Relaxed surfaces of Zr3TeC2 (P63/mmc)

Miller indices refer to the conventional cell with roughly a = 3.5 Å, c = 18.7 Å. A slab's termination, or an adsorbate's site, needn't be the most stable one. Unless it was free, the lattice is the bulk crystal's, which may come from another functional.

A (0001) slab (8 C, 4 Te and 12 Zr atoms), relaxed in r2SCAN:
24
Lattice="3.4833 0 0 0 6.0333 0 0 0 33.745" pbc="T T F"
Te 0 0.075 7.476
Zr 0 1.971 9.71
Zr 1.742 5.046 9.658
C 1.742 0.992 10.769
C 0 4.021 10.764
Zr 1.742 3.029 12.189
Zr 0 6.014 12.199
C 0 2.01 13.551
C 1.742 5.021 13.558
Zr 1.742 0.994 14.684
Zr 0 4.018 14.684
Te 1.742 3.01 16.873
Te 0 6.027 16.872
Zr 1.742 1.001 19.061
Zr 0 4.011 19.061
C 0 2.004 20.187
C 1.742 5.026 20.194
Zr 1.742 2.997 21.546
Zr 0 0.012 21.556
C 1.742 1.004 22.981
C 0 4.009 22.976
Zr 1.742 4.987 24.035
Zr 0 2.029 24.087
Te 1.742 3.091 26.269

A (10-12) slab (16 C, 8 Te and 24 Zr atoms), relaxed in r2SCAN with the first 20 atoms held:
48
Lattice="3.4833 0 0 0 19.692 0 0 0 28.9747" pbc="T T F"
Zr 1.742 0.222 11.903
C 0 18.543 12.518
Zr 1.742 9.76 12.86
Zr 0 7.073 13.052
Zr 1.742 16.919 13.052
Zr 1.742 4.386 13.243
C 0 15.296 13.585
Zr 1.742 13.924 14.2
C 1.742 8.08 14.432
Te 1.742 1.688 14.487
C 0 5.142 14.543
Te 0 11.534 14.487
Zr 0 18.99 14.774
C 1.742 17.618 15.389
Zr 0 8.836 15.732
Zr 1.742 6.149 15.923
Zr 0 15.995 15.923
Zr 0 3.462 16.115
C 1.742 14.372 16.457
Zr 0 13 17.072
Zr 1.742 6.278 7.83
Te 1.742 3.445 8.17
C 0 7.057 8.866
Zr 0 1.044 9.164
C 1.742 19.419 9.609
Zr 0 5.225 10.344
Zr 1.742 7.896 10.423
Zr 0 17.811 10.382
C 1.742 16.234 10.798
Te 1.742 12.509 11.263
Zr 0 14.853 11.347
Te 0 2.604 11.507
C 1.742 6.041 11.698
C 0 8.934 11.655
C 1.742 4.289 17.32
C 0 7.181 17.277
Te 1.742 10.618 17.468
Zr 1.742 18.062 17.627
Te 0 0.713 17.712
C 0 16.68 18.177
Zr 0 5.326 18.552
Zr 1.742 7.997 18.631
Zr 1.742 15.103 18.593
C 0 13.495 19.366
Zr 1.742 12.178 19.811
C 1.742 6.165 20.109
Te 0 9.778 20.805
Zr 0 6.944 21.145

A (10-10) slab (16 C, 8 Te and 24 Zr atoms), relaxed in r2SCAN with the first 24 atoms held:
48
Lattice="3.4833 0 0 0 18.745 0 0 0 30.0833" pbc="T T F"
C 1.742 1.382 12.528
C 1.742 7.991 12.528
Zr 1.742 11.871 12.528
Zr 1.742 16.246 12.528
Zr 0 0 13.533
Te 0 4.686 13.533
Zr 0 9.372 13.533
Te 0 14.059 13.533
Zr 1.742 2.499 14.539
Zr 1.742 6.874 14.539
C 1.742 10.754 14.539
C 1.742 17.363 14.539
C 0 1.382 15.544
C 0 7.991 15.544
Zr 0 11.871 15.544
Zr 0 16.246 15.544
Zr 1.742 0 16.55
Te 1.742 4.686 16.55
Zr 1.742 9.372 16.55
Te 1.742 14.059 16.55
Zr 0 2.499 17.556
Zr 0 6.874 17.556
C 0 10.754 17.556
C 0 17.363 17.556
Te 0 4.686 7.129
Zr 1.742 2.543 8.687
Zr 1.742 6.83 8.687
C 0 1.385 9.519
C 0 7.987 9.519
Te 1.742 4.686 10.483
Zr 1.742 0.071 10.71
Zr 1.742 9.302 10.71
Zr 0 2.547 11.57
Zr 0 6.825 11.57
C 0 10.747 11.597
C 0 17.37 11.597
C 1.742 1.375 18.487
C 1.742 7.998 18.487
Zr 1.742 11.92 18.513
Zr 1.742 16.198 18.513
Zr 0 9.443 19.373
Zr 0 18.674 19.373
Te 0 14.059 19.6
C 1.742 10.758 20.565
C 1.742 17.36 20.565
Zr 0 11.915 21.396
Zr 0 16.202 21.396
Te 1.742 14.059 22.955

A (20-23) slab (28 C, 14 Te and 42 Zr atoms), relaxed in r2SCAN with the first 43 atoms held:
84
Lattice="3.4833 0 0 1.7417 38.5668 0 0 0 28.9045" pbc="T T F"
Zr 3.483 5.738 11.923
Te 3.483 22.777 11.899
Zr 3.483 15.321 12.168
Zr 1.742 37.151 12.265
Zr 1.742 20.415 12.363
Te 1.742 12.958 12.632
Zr 1.742 29.998 12.607
C 3.483 9.51 12.834
C 3.483 35.572 12.918
Zr 3.483 27.332 12.998
C 3.483 19.093 13.078
C 1.742 6.588 13.163
Te 3.483 3.14 13.365
Zr 1.742 24.667 13.389
Zr 1.742 34.25 13.634
Zr 1.742 17.514 13.731
Zr 1.742 0.777 13.829
Zr 1.742 10.36 14.073
Te 3.483 31.888 14.098
C 1.742 28.44 14.3
C 3.483 15.935 14.385
Zr 3.483 7.695 14.464
C 1.742 38.022 14.544
C 3.483 25.517 14.629
Te 1.742 22.069 14.831
Zr 1.742 5.03 14.856
Zr 1.742 14.613 15.1
Zr 3.483 36.443 15.198
Zr 3.483 19.707 15.295
Zr 3.483 29.29 15.54
Te 3.483 12.25 15.564
C 1.742 8.802 15.766
Zr 1.742 26.625 15.931
C 1.742 34.864 15.851
C 1.742 18.385 16.011
C 3.483 5.88 16.095
Te 1.742 2.432 16.297
Zr 3.483 23.959 16.322
Zr 3.483 33.542 16.566
Zr 3.483 16.806 16.664
Zr 3.483 0.07 16.761
Zr 3.483 9.652 17.006
Te 1.742 31.18 17.03
Te 3.483 4.655 7.107
Zr 1.742 26.159 7.856
Zr 1.742 2.232 8.145
Te 1.742 23.383 8.485
C 3.483 0.925 8.693
C 3.483 27.002 8.837
Zr 1.742 6.388 9.126
Zr 3.483 37.912 9.54
Zr 3.483 21.065 9.629
C 1.742 19.771 10.125
C 1.742 36.349 10.058
C 3.483 7.294 10.201
Zr 1.742 27.949 10.322
Te 1.742 3.887 10.389
Zr 3.483 25.274 10.451
Zr 3.483 34.999 10.699
Te 1.742 32.653 10.799
Zr 3.483 1.538 10.967
Zr 3.483 18.21 11.01
C 1.742 16.652 11.525
C 3.483 29.087 11.473
C 1.742 0.155 11.628
Zr 1.742 8.334 11.704
C 1.742 26.204 11.734
Zr 1.742 7.016 17.167
C 3.483 27.749 17.197
C 1.742 15.233 17.398
C 3.483 37.312 17.406
C 1.742 24.827 17.472
Zr 3.483 13.893 17.869
Zr 1.742 35.747 17.929
Zr 1.742 28.681 18.479
Zr 3.483 26.005 18.615
C 3.483 8.01 18.661
C 3.483 34.192 18.805
Te 1.742 11.629 19.022
Zr 1.742 32.889 19.307
Zr 1.742 8.849 19.636
C 1.742 26.948 20.091
Te 3.483 30.588 20.464
Zr 3.483 27.804 21.07

A (10-11) slab (16 C, 8 Te and 24 Zr atoms), relaxed in r2SCAN with the first 27 atoms held:
48
Lattice="3.4833 0 0 1.7417 18.9862 0 0 0 30.0405" pbc="T T F"
Zr 3.483 6.147 11.819
C 1.742 0.565 11.939
Te 1.742 13.401 11.967
C 3.483 9.979 12.435
Zr 1.742 18.028 12.712
C 1.742 7.09 12.989
Te 3.483 3.668 13.457
C 3.483 16.504 13.485
Zr 1.742 10.922 13.606
Zr 1.742 1.349 14.102
Zr 3.483 8.295 14.201
Zr 1.742 15.241 14.301
Zr 1.742 5.668 14.797
C 3.483 0.086 14.917
Te 3.483 12.922 14.946
C 1.742 9.499 15.414
Zr 3.483 17.548 15.69
C 3.483 6.611 15.967
Te 1.742 3.189 16.435
C 1.742 16.024 16.464
Zr 3.483 10.442 16.584
Zr 3.483 0.869 17.08
Zr 1.742 7.816 17.18
Zr 3.483 14.762 17.279
Zr 3.483 5.189 17.775
Te 1.742 12.442 17.924
C 3.483 18.593 17.895
Te 3.483 4.681 7.115
Zr 1.742 2.329 8.331
C 3.483 1.061 8.973
Zr 1.742 6.571 8.987
Zr 3.483 18.543 9.946
C 3.483 7.571 9.982
Te 1.742 4.169 10.439
C 1.742 17.004 10.601
Zr 3.483 1.878 11.18
Zr 1.742 8.716 11.391
Zr 3.483 15.716 11.362
C 3.483 9.036 18.356
Zr 1.742 17.068 18.487
C 1.742 6.148 18.855
C 3.483 15.571 19.464
Zr 1.742 10.064 19.567
Zr 3.483 7.405 19.903
Zr 1.742 14.314 20.068
C 1.742 8.457 21.303
Te 3.483 12.11 21.397
Zr 3.483 9.385 22.216

A (20-21) slab (28 C, 14 Te and 42 Zr atoms), relaxed in r2SCAN with the first 48 atoms held:
84
Lattice="3.4833 0 0 1.7417 37.6112 0 0 0 29.6086" pbc="T T F"
Zr 3.483 34.717 11.935
C 3.483 10.397 11.996
Te 1.742 23.114 12.01
C 1.742 0.974 12.247
Zr 1.742 27.785 12.386
C 3.483 16.985 12.526
C 1.742 7.562 12.777
Zr 3.483 20.853 12.837
Te 1.742 32.456 12.762
Zr 1.742 11.43 13.088
Zr 1.742 37.127 13.138
Zr 3.483 25.213 13.188
Zr 1.742 15.79 13.439
Te 3.483 4.187 13.514
C 3.483 29.082 13.499
C 1.742 19.659 13.75
Zr 3.483 8.858 13.89
C 3.483 35.669 14.029
Zr 1.742 1.926 14.341
Te 3.483 13.53 14.266
C 1.742 26.246 14.28
Zr 3.483 18.201 14.641
Zr 1.742 30.115 14.591
Zr 1.742 6.287 14.692
Zr 1.742 34.475 14.942
C 1.742 10.155 15.003
Te 3.483 22.872 15.017
C 3.483 0.732 15.253
Zr 3.483 27.543 15.393
C 1.742 16.743 15.533
C 3.483 7.32 15.784
Zr 1.742 20.611 15.844
Te 3.483 32.214 15.769
Zr 3.483 11.188 16.095
Zr 3.483 36.885 16.145
Zr 1.742 24.971 16.195
Zr 3.483 15.549 16.446
Te 1.742 3.945 16.521
C 1.742 28.84 16.506
C 3.483 19.417 16.757
Zr 1.742 8.616 16.897
C 1.742 35.427 17.036
Zr 3.483 1.684 17.348
Te 1.742 13.288 17.273
C 3.483 26.004 17.287
Zr 1.742 17.959 17.648
Zr 3.483 29.873 17.598
Zr 3.483 6.045 17.699
Te 3.483 4.694 7.119
Zr 1.742 2.447 8.509
Te 3.483 23.369 8.633
Zr 1.742 6.709 8.847
C 3.483 1.234 9.249
C 3.483 7.784 9.765
Zr 1.742 21.122 10.017
Zr 1.742 25.363 10.327
Zr 3.483 37.428 10.334
Te 1.742 4.435 10.474
C 3.483 19.9 10.718
Zr 1.742 9.026 11.059
C 1.742 35.939 11.097
C 3.483 26.509 11.196
Zr 3.483 2.22 11.388
Zr 3.483 6.484 11.729
Zr 1.742 18.466 11.819
Zr 3.483 34.184 17.895
C 3.483 9.922 17.968
C 1.742 0.487 18.187
Zr 1.742 27.352 18.231
C 3.483 16.547 18.621
C 1.742 7.081 18.695
Te 1.742 31.95 18.826
Zr 1.742 36.586 18.957
Zr 1.742 11.045 19.096
Zr 1.742 15.292 19.274
C 3.483 28.596 19.546
Zr 3.483 8.421 19.639
C 3.483 35.178 20.04
Zr 1.742 29.677 20.459
Te 3.483 13.192 20.745
Zr 1.742 33.957 20.773
C 1.742 9.57 20.954
Zr 3.483 10.557 21.799
Te 3.483 31.702 22.178

A (11-26) slab (28 C, 14 Te and 42 Zr atoms), relaxed in r2SCAN:
84
Lattice="6.0333 0 0 0 21.4611 0 0 0 25.6487" pbc="T T F"
Te 3.045 5.29 7.67
Te 5.995 15.958 7.65
Zr 5.875 21.428 7.829
Zr 0.937 18.544 7.915
Zr 2.209 7.915 7.973
C 4.075 1.017 8.419
C 5.187 11.794 8.548
C 5.114 19.496 8.502
Zr 2.26 2.091 8.709
C 3.962 8.599 8.701
Zr 0.914 12.757 8.798
Zr 3.116 20.597 9.229
Zr 5.843 9.854 9.323
Zr 4.113 17.615 9.286
Te 0.039 4.146 9.428
Zr 4.994 6.824 9.384
Te 3.009 14.933 9.404
C 1.044 0.397 9.711
C 2.023 18.556 9.823
C 1.005 7.842 9.867
C 1.853 11.128 9.852
Zr 3.902 12.083 10.204
Zr 5.082 1.392 10.355
Zr 2.969 9.035 10.742
Zr 1.037 16.723 10.709
Zr 0.041 19.799 10.658
Zr 1.981 5.985 10.789
Te 3.023 3.266 11.192
Te 5.987 13.983 11.155
C 4.952 10.248 11.349
C 5.019 17.691 11.306
C 4.06 20.98 11.312
C 4.022 6.946 11.395
Zr 2.038 0.52 11.823
Zr 0.928 11.231 11.924
Zr 6.023 8.191 12.15
Zr 3.022 18.932 12.063
Zr 3.973 15.864 12.214
Zr 5.054 5.126 12.281
Te 0.042 2.397 12.824
Te 2.983 13.128 12.824
C 1.97 16.839 12.788
C 1.041 20.142 12.794
C 1.041 6.113 12.854
C 1.97 9.416 12.861
Zr 3.973 10.391 13.435
Zr 5.054 21.129 13.368
Zr 6.023 18.064 13.499
Zr 3.022 7.323 13.586
Zr 0.928 15.024 13.725
Zr 2.038 4.274 13.825
C 4.06 5.275 14.337
C 5.019 8.564 14.343
C 4.952 16.007 14.3
C 4.022 19.31 14.254
Te 3.023 1.528 14.456
Te 5.987 12.272 14.494
Zr 1.037 9.533 14.94
Zr 2.969 17.22 14.907
Zr 1.981 20.27 14.86
Zr 0.041 6.456 14.991
Zr 5.082 3.402 15.294
Zr 3.902 14.172 15.445
C 2.023 7.699 15.825
C 1.853 15.128 15.797
C 1.005 18.414 15.782
C 1.044 4.397 15.938
Te 0.039 0.648 16.221
Te 3.009 11.322 16.245
Zr 5.843 16.401 16.326
Zr 4.994 19.431 16.264
Zr 3.116 5.658 16.419
Zr 4.113 8.64 16.363
Zr 2.26 2.703 16.94
Zr 0.914 13.498 16.851
C 3.962 17.656 16.947
C 5.114 6.759 17.146
C 5.187 14.461 17.101
C 4.075 3.777 17.23
Zr 0.937 7.711 17.734
Zr 2.209 18.341 17.675
Zr 5.875 4.827 17.82
Te 5.995 10.297 17.998
Te 3.045 20.965 17.979

A (21-30) slab (36 C, 18 Te and 54 Zr atoms), relaxed in r2SCAN:
108
Lattice="9.216 0 0 0 18.745 0 0 0 26.4019" pbc="T T F"
Te 0.342 4.686 6.965
Zr 2.115 2.495 8.129
Zr 2.115 6.878 8.129
Te 6.039 4.686 8.217
C 3.913 1.412 8.599
C 3.913 7.96 8.599
Te 2.448 14.059 8.8
Zr 5.861 0.091 8.98
Zr 5.861 9.281 8.98
Zr 8.099 2.683 9.18
Zr 8.099 6.689 9.18
C 7.836 10.674 9.226
C 7.836 17.444 9.226
Zr 0.463 11.748 9.39
Zr 0.463 16.369 9.39
C 0.792 1.54 9.484
C 0.792 7.832 9.484
Te 2.696 4.686 9.81
Zr 2.749 0.179 10.06
Zr 2.749 9.193 10.06
Zr 4.741 2.654 10.211
Zr 4.741 6.718 10.211
C 4.67 10.582 10.244
C 4.67 17.535 10.244
Te 8.466 14.059 10.499
C 6.641 1.458 10.568
C 6.641 7.915 10.568
Zr 6.567 11.792 10.563
Zr 6.567 16.326 10.563
Zr 8.581 0.103 10.955
Te 8.589 4.686 11.039
Zr 8.581 9.269 10.955
C 1.3 10.74 11.178
C 1.3 17.377 11.178
Zr 1.347 2.594 11.494
Zr 1.347 6.778 11.494
Zr 3.297 11.833 11.526
Zr 3.297 16.284 11.526
Te 5.157 14.059 11.724
C 3.348 1.462 11.798
C 3.348 7.911 11.798
Zr 5.298 0.07 12.14
Zr 5.298 9.302 12.14
Te 5.332 4.686 12.23
C 7.223 10.758 12.408
C 7.223 17.36 12.408
Zr 7.294 2.536 12.519
Zr 7.294 6.837 12.519
Zr 9.193 11.885 12.717
Zr 9.193 16.233 12.717
C 0.048 1.409 12.914
C 0.048 7.964 12.914
Te 1.929 14.059 12.939
Zr 1.975 0 13.201
Zr 1.975 9.372 13.201
Te 2.02 4.686 13.463
C 3.902 10.781 13.488
C 3.902 17.336 13.488
Zr 3.973 2.512 13.685
Zr 3.973 6.86 13.685
Zr 5.872 11.908 13.882
Zr 5.872 16.209 13.882
C 5.943 1.385 13.994
C 5.943 7.987 13.994
Te 7.834 14.059 14.172
Zr 7.867 9.443 14.262
Zr 7.867 18.675 14.262
C 0.601 10.834 14.604
C 0.601 17.283 14.604
Te 8.009 4.686 14.678
Zr 0.653 2.461 14.876
Zr 0.653 6.912 14.876
Zr 2.602 11.967 14.908
Zr 2.602 16.151 14.908
C 2.65 1.368 15.224
C 2.65 8.005 15.224
Zr 4.585 9.476 15.447
Te 4.577 14.059 15.363
Zr 4.585 18.642 15.447
Zr 6.598 2.419 15.839
Zr 6.598 6.953 15.839
C 6.525 10.83 15.834
C 6.525 17.287 15.834
Te 4.7 4.686 15.903
C 8.496 1.21 16.158
C 8.496 8.163 16.158
Zr 8.424 12.027 16.191
Zr 8.424 16.091 16.191
Zr 1.201 9.552 16.341
Zr 1.201 18.566 16.341
Te 1.253 14.059 16.592
C 3.158 10.913 16.918
C 3.158 17.205 16.918
Zr 3.487 2.376 17.011
Zr 3.487 6.997 17.011
C 5.329 1.301 17.176
C 5.329 8.071 17.176
Zr 5.066 12.056 17.222
Zr 5.066 16.062 17.222
Zr 7.305 9.464 17.422
Zr 7.305 18.654 17.422
Te 1.502 4.686 17.601
C 0.037 10.785 17.803
C 0.037 17.333 17.803
Te 7.127 14.059 18.185
Zr 1.834 11.867 18.273
Zr 1.834 16.25 18.273
Te 3.608 14.059 19.437

A (11-28) slab (32 C, 16 Te and 48 Zr atoms), relaxed in r2SCAN:
96
Lattice="6.0333 0 0 0 23.3562 0 0 0 25.9317" pbc="T T F"
Te 3.06 0.944 7.52
Te 2.973 12.623 7.52
C 2.229 8.38 7.808
C 3.804 20.059 7.808
Zr 2.053 3.462 8.143
Zr 3.981 15.14 8.143
Zr 3.92 9.404 8.224
Zr 2.113 21.082 8.224
Zr 3.028 6.429 8.371
Zr 3.006 18.107 8.371
C 3.903 4.32 8.818
C 2.13 15.998 8.818
C 4.869 7.551 9.034
C 1.165 19.229 9.034
Te 6.032 11.422 9.145
Te 0.001 23.1 9.145
Zr 4.936 2.407 9.382
Zr 1.097 14.085 9.382
Zr 0.92 8.446 9.476
Zr 5.114 20.124 9.476
Zr 5.879 5.415 9.657
Zr 0.155 17.093 9.657
C 0.966 3.282 10.044
C 5.067 14.96 10.044
C 1.937 6.536 10.361
C 4.096 18.214 10.361
Zr 1.962 1.348 10.696
Te 2.963 10.254 10.726
Zr 4.071 13.027 10.696
Te 3.07 21.932 10.726
Zr 2.958 4.402 11.012
Zr 3.075 16.08 11.012
Zr 3.936 7.446 11.138
Zr 2.097 19.124 11.138
C 4.01 2.24 11.394
C 2.023 13.918 11.394
C 4.988 5.501 11.784
C 1.046 17.179 11.784
Zr 5.056 0.32 12.063
Zr 0.978 11.998 12.063
Te 5.991 9.227 12.193
Te 0.042 20.905 12.193
Zr 6.022 3.384 12.294
Zr 0.011 15.062 12.294
Zr 0.959 6.433 12.448
Zr 5.074 18.111 12.448
C 1.047 1.209 12.757
C 4.987 12.887 12.757
C 1.97 4.484 13.175
C 4.063 16.162 13.175
Zr 3.976 10.939 13.483
Zr 2.057 22.617 13.483
Zr 3.028 2.309 13.638
Zr 3.005 13.988 13.638
Te 2.974 8.144 13.739
Te 3.059 19.822 13.739
Zr 3.994 5.373 13.869
Zr 2.039 17.051 13.869
C 4.062 0.192 14.147
C 1.971 11.87 14.147
C 5.04 3.454 14.537
C 0.993 15.132 14.537
Zr 0.919 9.925 14.794
Zr 5.114 21.603 14.794
Zr 0.059 1.291 14.919
Zr 5.975 12.969 14.919
Zr 1.054 4.345 15.236
Te 5.98 7.117 15.205
Zr 4.979 16.023 15.236
Te 0.054 18.796 15.205
C 4.954 10.835 15.571
C 1.08 22.514 15.571
C 2.051 2.411 15.888
C 3.983 14.089 15.888
Zr 3.171 0.278 16.275
Zr 2.862 11.956 16.275
Zr 3.936 8.925 16.455
Zr 2.097 20.603 16.455
Zr 4.114 3.286 16.55
Zr 1.919 14.965 16.55
Te 3.015 5.949 16.786
Te 3.018 17.627 16.786
C 1.852 9.821 16.898
C 4.181 21.499 16.898
C 5.147 1.373 17.113
C 0.887 13.051 17.113
Zr 0.011 10.942 17.561
Zr 6.022 22.62 17.561
Zr 0.903 7.967 17.707
Zr 5.13 19.645 17.707
Zr 0.964 2.232 17.789
Zr 5.069 13.91 17.789
C 5.246 8.991 18.123
C 0.787 20.669 18.123
Te 5.99 4.749 18.412
Te 0.043 16.427 18.412

A (11-26) slab (28 C, 14 Te and 42 Zr atoms), relaxed in r2SCAN:
84
Lattice="6.0333 0 0 0 21.4611 0 0 0 26.561" pbc="T T F"
Te 3.005 3.706 7.337
Zr 2.288 6.357 7.666
C 3.784 20.769 8.23
C 4.072 7.037 8.354
Zr 2.068 0.345 8.507
Te 2.944 13.32 8.884
Zr 5.988 8.123 9.047
Zr 3.001 18.9 9.041
Te 6.028 2.486 9.107
Zr 4.982 5.168 9.052
Zr 3.938 15.919 9.172
C 0.988 6.19 9.578
C 1.905 9.258 9.611
C 1.149 20.101 9.56
C 2.101 16.871 9.728
Zr 3.689 10.299 9.901
Zr 5.085 21.062 9.882
Zr 1.968 4.315 10.441
Zr 0.127 18.072 10.435
Zr 2.993 7.327 10.451
Zr 1.071 15.037 10.523
Te 5.992 12.357 10.65
Te 3.048 1.552 10.851
C 4.964 8.575 10.989
C 4.083 19.279 11.006
C 4.021 5.262 11.079
C 5.055 16.009 11.056
Zr 0.934 9.564 11.555
Zr 2.091 20.283 11.645
Zr 6.023 6.507 11.823
Zr 4.055 14.156 11.942
Zr 3.061 17.243 11.893
Zr 5.058 3.451 11.962
Te 2.996 11.444 12.386
Te 0.026 0.699 12.483
C 1.029 4.405 12.527
C 1.984 15.143 12.539
C 1.031 18.437 12.521
C 1.959 7.715 12.555
Zr 3.991 8.703 13.062
Zr 5.07 19.441 13.122
Zr 3.017 5.642 13.281
Zr 0 16.373 13.281
Zr 0.963 13.304 13.439
Zr 2.043 2.581 13.499
C 4.074 3.569 14.006
C 5.004 6.879 14.034
C 5.003 14.308 14.04
C 4.05 17.602 14.022
Te 6.007 10.585 14.078
Te 3.037 21.301 14.175
Zr 0.975 7.834 14.599
Zr 1.978 18.589 14.619
Zr 0.011 4.777 14.738
Zr 2.972 15.502 14.668
Zr 3.942 12.462 14.916
Zr 5.099 1.72 15.006
C 2.012 6.022 15.482
C 0.979 16.736 15.505
C 1.07 2.71 15.572
C 1.95 13.467 15.555
Te 2.985 9.732 15.71
Te 0.042 20.388 15.911
Zr 4.962 17.708 16.038
Zr 3.04 3.958 16.11
Zr 4.066 6.969 16.12
Zr 5.906 14.673 16.126
Zr 2.344 0.985 16.66
Zr 0.949 11.684 16.679
C 3.932 15.875 16.833
C 4.128 2.027 16.95
C 5.045 5.095 16.984
C 4.885 12.645 17.001
Zr 2.095 16.826 17.389
Zr 0.046 3.161 17.514
Zr 1.052 6.116 17.509
Te 0.005 8.798 17.454
Zr 3.032 13.845 17.52
Te 3.09 19.426 17.677
Zr 3.965 10.939 18.054
C 1.962 4.247 18.207
C 2.249 11.976 18.331
Zr 3.746 4.927 18.895
Te 3.028 7.578 19.224

A (21-31) slab (36 C, 18 Te and 54 Zr atoms), relaxed in r2SCAN with the first 45 atoms held:
108
Lattice="9.216 0 0 3.2914 18.7796 0 0 0 26.9499" pbc="T T F"
Zr 1.317 6.63 11.426
C 3.291 1.125 11.472
Te 8.558 13.825 11.483
C 10.533 10.504 11.662
Zr 8.558 18.503 11.768
C 3.291 7.722 11.874
Te 5.266 4.401 12.052
Zr 3.291 11.596 12.109
C 10.533 17.1 12.063
Zr 7.241 2.194 12.299
Zr 5.266 9.078 12.337
Zr 3.291 15.962 12.375
C 9.216 1.056 12.61
Zr 7.241 6.561 12.564
Te 5.266 13.756 12.621
C 7.241 10.434 12.8
Zr 5.266 18.434 12.906
C 9.216 7.653 13.012
Te 1.975 4.331 13.19
Zr 9.216 11.526 13.247
C 7.241 17.031 13.201
Zr 3.95 2.125 13.437
Zr 1.975 9.009 13.475
Zr 9.216 15.893 13.513
C 5.925 0.987 13.749
Zr 3.95 6.492 13.703
Te 11.191 13.687 13.759
C 3.95 10.365 13.938
Zr 11.191 18.364 14.044
C 5.925 7.584 14.15
Te 7.899 4.262 14.328
C 3.95 16.962 14.339
Zr 5.925 11.457 14.385
Zr 0.658 2.056 14.575
Zr 7.899 8.94 14.613
Zr 5.925 15.824 14.651
Zr 9.874 6.422 14.841
C 2.633 0.918 14.887
Te 7.899 13.617 14.898
C 9.874 10.296 15.076
Zr 7.899 18.295 15.182
C 2.633 7.515 15.288
Te 4.608 4.193 15.467
Zr 2.633 11.388 15.523
C 9.874 16.893 15.478
Te 9.565 4.71 6.887
Zr 2.071 2.367 7.914
Te 6.022 4.641 8.128
Zr 2.094 6.93 8.174
C 3.864 1.232 8.321
C 3.886 8.01 8.72
Zr 9.107 18.652 8.665
C 11.068 17.339 8.883
Zr 8.046 2.513 8.975
Zr 3.631 16.328 8.977
C 0.738 1.332 9.204
Zr 8.052 6.647 9.221
Zr 5.833 9.317 9.236
Te 2.677 4.552 9.639
C 9.957 7.805 9.555
C 7.817 10.658 9.629
Te 2.669 13.72 9.556
Zr 6.005 18.683 9.715
C 7.941 17.266 9.885
Zr 4.68 2.414 9.976
Zr 9.658 11.673 9.954
Zr 4.685 6.63 10.226
Zr 9.883 16.068 10.201
C 6.591 1.207 10.286
Zr 2.725 9.153 10.273
C 4.651 10.508 10.621
C 6.604 7.789 10.676
Zr 11.817 18.633 10.686
Te 8.555 4.476 10.883
C 4.578 17.116 10.851
Zr 6.575 11.659 11.082
Zr 1.308 2.303 11.23
Zr 8.535 9.102 11.23
Zr 6.606 16.047 11.278
Zr 6.596 2.003 15.613
Zr 4.625 8.888 15.705
Zr 11.798 15.694 15.825
C 8.511 0.799 15.914
Zr 6.603 6.35 15.875
Zr 4.518 18.199 16.091
Te 4.598 13.54 16.199
C 8.511 7.501 16.322
C 6.587 10.224 16.302
Zr 10.443 8.837 16.644
C 6.507 16.808 16.636
Zr 3.466 1.926 16.733
Zr 8.545 11.376 16.735
C 5.327 0.876 16.919
Zr 8.352 15.598 16.851
Zr 3.479 6.302 17
Zr 10.62 18.218 17.139
C 3.207 10.179 17.239
C 5.331 7.317 17.29
Te 1.449 4.077 17.387
C 3.323 16.89 17.487
Zr 7.341 8.687 17.744
Te 10.527 13.445 17.696
Zr 5.103 11.202 17.834
Zr 5.157 15.764 17.91
C 9.298 9.945 18.207
Zr 1.964 10.887 18.826
Te 7.012 13.736 18.943
Te 4.306 10.693 20.502
